Relaxed surfaces of La2TeSiO4 (Pbcm)

Miller indices refer to the conventional cell with roughly a = 6.5 Å, b = 7.4 Å, c = 11.5 Å. A slab's termination, or an adsorbate's site, needn't be the most stable one. Unless it was free, the lattice is the bulk crystal's, which may come from another functional.

A (001) slab (8 La, 16 O, 4 Si and 4 Te atoms), relaxed in r2SCAN:
32
Lattice="6.4323 0 0 0 7.3728 0 0 0 27.0263" pbc="T T F"
Te 2.799 0.065 7.597
La 5.98 7.291 8.133
O 6.085 1.769 9.418
O 0.209 5.461 9.35
O 1.841 3.123 10.343
O 4.719 6.819 10.286
La 2.391 5.508 10.493
Si 0.729 1.981 10.63
Si 5.61 5.486 10.625
La 3.901 1.812 10.767
O 4.554 4.261 10.755
O 1.591 0.622 10.998
O 0.19 5.559 11.93
O 6.174 2.156 11.965
La 0.658 0.296 13.386
Te 3.764 6.76 13.395
Te 2.669 3.073 13.631
La 5.774 3.982 13.641
O 6.242 1.873 15.097
O 0.259 5.842 15.062
O 4.842 4.309 16.028
O 1.878 0.574 16.271
La 2.532 5.498 16.26
Si 0.822 1.8 16.402
Si 5.703 5.667 16.397
La 4.041 1.821 16.533
O 1.713 3.133 16.74
O 4.591 6.81 16.683
O 0.347 5.455 17.609
O 6.223 1.774 17.676
La 0.452 3.605 18.894
Te 3.633 3.752 19.429
